Relaxed structures: Im-3m W(110) on P42/nmc ZrO2(100)

8 cells of W(110) on 3 of ZrO2(100), with [001] along [011]; the film is strained by +0.8% and −1.4% in the plane and +0.3% along its normal. The learned potential PET-MAD placed the film on the substrate, for up to three pairs of terminations. DFT then relaxed up to 6 Å on each side of the interface, with the rest of the substrate held and the rest of the film rigid, and the same atoms of each slab alone.

The interface (O66W48Zr33), relaxed in r2SCAN+rVV10:
147
Lattice="3.5958 5.2012 0 -7.1917 5.2012 0 0 0 44.8" pbc="T T F"
O -1.799 3.429 6.743
O 1.797 3.429 6.743
O -5.395 6.178 6.688
O -1.799 6.178 6.688
O 1.797 6.178 6.688
O -1.799 8.63 6.743
Zr 0 2.107 7.027
Zr -3.596 7.309 7.027
Zr 0 7.309 7.027
Zr -5.393 4.759 8.293
Zr -1.797 4.759 8.293
Zr 1.799 4.759 8.293
O 0.001 0.749 8.547
O -3.594 5.95 8.547
O 0.001 5.95 8.547
O -3.597 3.389 8.58
O -0.001 3.389 8.58
O -3.597 8.59 8.58
O -5.396 4.185 10.357
O -1.8 4.185 10.357
O 1.796 4.185 10.357
O -1.797 1.598 10.511
Zr 0.003 2.546 10.514
O -5.393 6.799 10.511
O -1.797 6.799 10.511
Zr -3.593 7.747 10.514
Zr 0.003 7.747 10.514
O 0 1.041 12.198
O -3.596 3.642 12.198
O 0 3.642 12.198
Zr -5.394 5.201 12.198
Zr -1.798 5.201 12.198
Zr 1.798 5.201 12.198
O -3.596 6.242 12.198
O 0 6.242 12.198
O -3.596 8.843 12.198
O -1.798 1.56 13.996
Zr -3.596 2.601 13.996
Zr 0 2.601 13.996
O -5.394 4.16 13.996
O -1.798 4.16 13.996
O 1.798 4.16 13.996
O -5.394 6.761 13.996
O -1.798 6.761 13.996
Zr -3.596 7.802 13.996
O 0 1.041 15.794
O -3.596 3.642 15.794
O 0 3.642 15.794
Zr -5.394 5.201 15.794
Zr -1.798 5.201 15.794
Zr 1.798 5.201 15.794
O -3.596 6.242 15.794
O 0 6.242 15.794
O -3.596 8.843 15.794
O -1.798 1.56 17.592
Zr -3.596 2.601 17.592
Zr 0 2.601 17.592
O -5.394 4.16 17.592
O -1.798 4.16 17.592
O 1.798 4.16 17.592
O -5.394 6.761 17.592
O -1.798 6.761 17.592
Zr -3.596 7.802 17.592
O 0 1.041 19.39
O -3.596 3.642 19.39
O 0 3.642 19.39
Zr -5.394 5.201 19.39
Zr -1.798 5.201 19.39
Zr 1.798 5.201 19.39
O -3.596 6.242 19.39
O 0 6.242 19.39
O -3.596 8.843 19.39
Zr -3.598 2.612 21.141
Zr -0.014 2.553 21.12
O -5.411 6.793 21.143
O -1.815 1.563 21.172
O -5.379 4.182 21.201
O -1.862 4.175 21.181
O 1.87 4.179 21.21
O -1.772 6.774 21.193
Zr -3.592 7.778 21.164
O -0.019 3.648 22.854
O -3.616 6.194 22.897
O -0.039 0.992 23.036
O -3.61 3.654 23.004
O 0.034 6.189 23.047
O -3.529 8.869 23.011
Zr -1.802 5.068 23.086
Zr 1.783 5.056 23.088
Zr -5.377 5.04 23.167
Zr 0.013 2.461 24.583
Zr -3.657 7.621 24.635
Zr -0.062 7.604 24.64
O 1.616 3.847 24.789
O -1.628 3.855 24.807
O -5.322 6.455 24.792
O -1.899 6.501 24.768
O -5.273 3.87 25.012
O 1.762 6.47 25.102
W -1.391 3.885 26.971
W 1.399 3.857 26.98
W -2.199 6.449 27.009
W -5.002 6.451 27.019
W -0.52 1.206 27.096
W -4.061 3.882 27.112
W 0.481 6.438 27.148
W -3.083 9.1 27.078
W 0.45 2.57 29.229
W -0.453 5.143 29.249
W -3.142 5.173 29.246
W -4.046 7.756 29.23
W -2.246 2.571 29.261
W 2.255 5.139 29.26
W -5.852 5.177 29.257
W -1.341 7.758 29.258
W -0.448 1.256 31.485
W -4.047 3.863 31.486
W -1.346 3.858 31.489
W 1.349 3.857 31.487
W -4.944 6.466 31.484
W -2.247 6.465 31.488
W 0.452 6.461 31.486
W -3.145 9.066 31.485
W -2.245 2.562 33.73
W 0.452 2.562 33.73
W -5.841 5.162 33.73
W -3.144 5.162 33.73
W -0.447 5.162 33.73
W 2.25 5.162 33.73
W -4.043 7.763 33.73
W -1.346 7.763 33.73
W -0.446 1.263 35.962
W -4.042 3.863 35.962
W -1.345 3.863 35.962
W 1.352 3.863 35.962
W -4.941 6.464 35.962
W -2.244 6.464 35.962
W 0.453 6.464 35.962
W -3.143 9.065 35.962
W -2.244 2.564 38.118
W 0.453 2.564 38.118
W -5.84 5.165 38.118
W -3.143 5.165 38.118
W -0.446 5.165 38.118
W 2.251 5.165 38.118
W -4.042 7.765 38.118
W -1.345 7.765 38.118

The strained slab of Im-3m W(110) alone (W48), relaxed in r2SCAN+rVV10:
48
Lattice="3.5958 5.2012 0 -7.1917 5.2012 0 0 0 25.6" pbc="T T F"
W -0.429 1.309 7.266
W -4.025 3.91 7.266
W -1.328 3.91 7.266
W 1.368 3.909 7.266
W -4.924 6.51 7.266
W -2.227 6.51 7.266
W 0.469 6.51 7.266
W -3.127 9.111 7.266
W -2.228 2.609 9.434
W 0.469 2.609 9.435
W -5.824 5.21 9.435
W -3.127 5.21 9.435
W -0.43 5.21 9.434
W 2.267 5.21 9.435
W -4.026 7.81 9.435
W -1.329 7.81 9.435
W -0.43 1.309 11.679
W -4.026 3.909 11.679
W -1.329 3.909 11.679
W 1.368 3.909 11.679
W -4.925 6.51 11.679
W -2.228 6.51 11.679
W 0.469 6.51 11.679
W -3.127 9.111 11.679
W -2.228 2.609 13.922
W 0.469 2.609 13.922
W -5.824 5.21 13.922
W -3.127 5.21 13.922
W -0.43 5.21 13.922
W 2.267 5.21 13.922
W -4.026 7.81 13.922
W -1.329 7.81 13.922
W -0.429 1.31 16.155
W -4.025 3.911 16.155
W -1.328 3.911 16.155
W 1.369 3.911 16.155
W -4.924 6.511 16.155
W -2.227 6.511 16.155
W 0.47 6.511 16.155
W -3.126 9.112 16.155
W -2.227 2.612 18.311
W 0.47 2.612 18.311
W -5.823 5.212 18.311
W -3.126 5.212 18.311
W -0.429 5.212 18.311
W 2.268 5.212 18.311
W -4.025 7.813 18.311
W -1.328 7.813 18.311
